Relaxed structures: P4/nmm TaMoN(001) on F-43m CdS(100)

4 cells of TaMoN(001) on 2 of CdS(100), with [010] along [001]; the film is strained by −4.6% and −4.6% in the plane and +3.9% along its normal. The learned potential PET-MAD placed the film on the substrate, for up to three pairs of terminations. DFT then relaxed up to 6 Å on each side of the interface, with the rest of the substrate held and the rest of the film rigid, and the same atoms of each slab alone.

The interface (16 Cd, 16 Mo, 16 N, 16 S and 16 Ta atoms), relaxed in r2SCAN+rVV10:
80
Lattice="4.1451 4.1451 0 -4.1451 4.1451 0 0 0 51.2" pbc="T T F"
Cd 0.002 8.282 6.811
S -1.817 4.143 7.011
S 1.823 4.144 7.015
Cd -2.072 2.071 8.505
Cd -2.072 6.214 8.502
S 0.001 2.061 9.987
S 0 6.23 9.987
Cd 0 0 11.437
Cd 0 4.145 11.437
S -2.072 4.145 12.902
S 2.072 4.145 12.902
Cd -2.072 2.072 14.368
Cd 2.073 2.073 14.368
S 0 2.072 15.833
S 0 6.218 15.833
Cd 0 0 17.299
Cd 0 4.145 17.299
S -2.072 4.145 18.764
S 2.072 4.145 18.764
Cd -2.072 2.072 20.23
Cd 2.072 2.072 20.23
S 0 2.072 21.695
S 0 6.218 21.695
Cd 0 0 23.161
Cd 0 4.145 23.161
S -2.054 4.149 24.658
S 2.053 4.148 24.657
Cd -2.076 2.076 26.124
Cd 2.069 2.076 26.124
S -0.004 1.75 27.628
S -0.004 6.553 27.627
Cd 0.001 4.152 27.679
N -0.006 4.153 30.106
N -0.006 0.008 30.228
N -2.078 2.081 30.168
N 2.067 2.081 30.168
Ta -0.006 2.059 30.407
Ta -0.006 6.248 30.406
Ta -2.086 4.154 30.565
Ta 2.075 4.154 30.567
Mo -0.006 0.009 32.436
Mo -2.078 2.081 32.411
Mo 2.067 2.081 32.411
Mo -0.006 4.154 32.386
Mo -0.006 2.087 34.016
Mo -2.074 4.154 34.001
Mo 2.062 4.154 34
Mo -0.006 6.221 34.016
Ta -0.006 0.009 35.899
Ta -2.079 2.081 35.899
Ta 2.066 2.081 35.899
Ta -0.006 4.154 35.899
N -0.007 2.081 36.272
N -2.079 4.154 36.272
N 2.066 4.154 36.272
N -0.007 6.226 36.272
N -0.007 0.009 38.206
N -2.079 2.082 38.206
N 2.066 2.082 38.206
N -0.007 4.154 38.206
Ta -0.007 2.081 38.575
Ta -2.079 4.154 38.575
Ta 2.066 4.154 38.575
Ta -0.007 6.226 38.575
Mo 2.064 2.08 40.439
Mo -0.008 4.153 40.439
Mo 4.137 4.153 40.439
Mo 2.064 6.225 40.439
Mo -0.009 2.081 42.072
Mo -2.081 4.153 42.072
Mo 2.064 4.153 42.072
Mo -0.009 6.226 42.072
Ta -0.008 0.009 44.01
Ta -2.08 2.082 44.01
Ta 2.065 2.082 44.01
Ta -0.008 4.154 44.01
N -0.007 2.08 44.358
N -2.079 4.153 44.358
N 2.066 4.153 44.358
N -0.007 6.225 44.358

The strained slab of P4/nmm TaMoN(001) alone (16 Mo, 16 N and 16 Ta atoms), relaxed in r2SCAN+rVV10:
48
Lattice="4.1451 4.1451 0 -4.1451 4.1451 0 0 0 28" pbc="T T F"
N -0.008 0.013 6.866
N -2.081 2.086 6.866
N 2.064 2.085 6.866
N -0.008 4.158 6.866
Ta -0.008 2.085 7.277
Ta -2.081 4.158 7.277
Ta 2.064 4.158 7.276
Ta -0.008 6.231 7.276
Mo -0.008 0.013 9.153
Mo -2.081 2.085 9.153
Mo 2.064 2.086 9.153
Mo -0.008 4.158 9.153
Mo -0.008 2.086 10.778
Mo -2.081 4.158 10.778
Mo 2.064 4.158 10.779
Mo -0.008 6.231 10.779
Ta -0.008 0.013 12.664
Ta -2.081 2.085 12.664
Ta 2.064 2.085 12.664
Ta -0.008 4.158 12.664
N -0.009 2.086 13.037
N -2.081 4.158 13.037
N 2.064 4.158 13.037
N -0.009 6.231 13.037
N -0.009 0.013 14.972
N -2.081 2.086 14.972
N 2.064 2.086 14.972
N -0.008 4.159 14.972
Ta -0.008 2.085 15.34
Ta -2.081 4.158 15.34
Ta 2.064 4.158 15.34
Ta -0.008 6.23 15.34
Mo -0.01 0.012 17.204
Mo -2.083 2.084 17.204
Mo 2.062 2.084 17.204
Mo -0.01 4.157 17.204
Mo -0.011 2.085 18.838
Mo -2.083 4.157 18.838
Mo 2.062 4.157 18.838
Mo -0.01 6.23 18.838
Ta -0.009 0.013 20.775
Ta -2.082 2.086 20.775
Ta 2.063 2.086 20.775
Ta -0.009 4.158 20.775
N -0.009 2.084 21.123
N -2.081 4.157 21.123
N 2.064 4.157 21.123
N -0.009 6.229 21.123

The interface (16 Cd, 16 Mo, 16 N, 16 S and 16 Ta atoms), relaxed in r2SCAN+rVV10:
80
Lattice="4.1451 4.1451 0 -4.1451 4.1451 0 0 0 53.76" pbc="T T F"
S 1.972 4.136 7.302
Cd 2.101 5.748 9.049
Cd 2.097 2.537 9.06
S 0.008 2.068 10.463
S 0.016 6.221 10.46
Cd -4.126 4.144 11.937
Cd -0.021 4.146 11.932
S -2.072 4.145 13.39
S 2.072 4.145 13.39
Cd -2.072 2.072 14.855
Cd 2.073 2.073 14.855
S 0 2.072 16.321
S 0 6.218 16.321
Cd 0 0 17.786
Cd 0 4.145 17.786
S -2.072 4.145 19.252
S 2.072 4.145 19.252
Cd -2.072 2.072 20.717
Cd 2.072 2.072 20.717
S 0 2.072 22.183
S 0 6.218 22.183
Cd 0 0 23.648
Cd 0 4.145 23.648
S -2.072 4.145 25.114
S 2.072 4.145 25.114
Cd -2.066 2.118 26.578
Cd -2.066 6.172 26.578
S 0.006 2.07 28.014
S 0.006 6.218 28.014
Cd 0.574 4.144 29.44
Cd 3.581 4.144 29.447
S -2.065 4.143 30.027
N -2.053 2.057 32.345
N -4.134 4.143 32.329
N 0.026 4.143 32.324
N -2.053 6.229 32.345
Ta -2.054 4.143 32.377
Ta 2.091 4.143 32.422
Ta 0.019 2.07 32.658
Ta 0.019 6.215 32.658
Mo -2.053 2.062 34.56
Mo -4.131 4.143 34.553
Mo 0.025 4.143 34.552
Mo -2.053 6.224 34.56
Mo 0.02 2.07 36.116
Mo -2.053 4.143 36.133
Mo 2.092 4.143 36.138
Mo 0.019 6.215 36.116
Ta -2.053 2.07 38.027
Ta -4.126 4.143 38.027
Ta 0.019 4.143 38.027
Ta -2.053 6.215 38.027
N 0.019 2.071 38.4
N -2.054 4.143 38.4
N 2.091 4.143 38.4
N 0.019 6.216 38.4
N -2.053 2.071 40.335
N -4.126 4.144 40.335
N 0.019 4.144 40.335
N -2.053 6.216 40.335
Ta 0.019 2.07 40.703
Ta -2.054 4.143 40.703
Ta 2.092 4.143 40.703
Ta 0.019 6.215 40.703
Mo -2.055 2.069 42.567
Mo -4.128 4.142 42.567
Mo 0.017 4.142 42.567
Mo -2.055 6.214 42.567
Mo 0.017 2.07 44.201
Mo -2.055 4.142 44.201
Mo 2.09 4.142 44.201
Mo 0.017 6.215 44.201
Ta -2.054 2.071 46.138
Ta -4.127 4.143 46.138
Ta 0.018 4.143 46.138
Ta -2.054 6.216 46.138
N 0.019 2.07 46.486
N -2.054 4.142 46.486
N 2.091 4.142 46.486
N 0.019 6.215 46.486
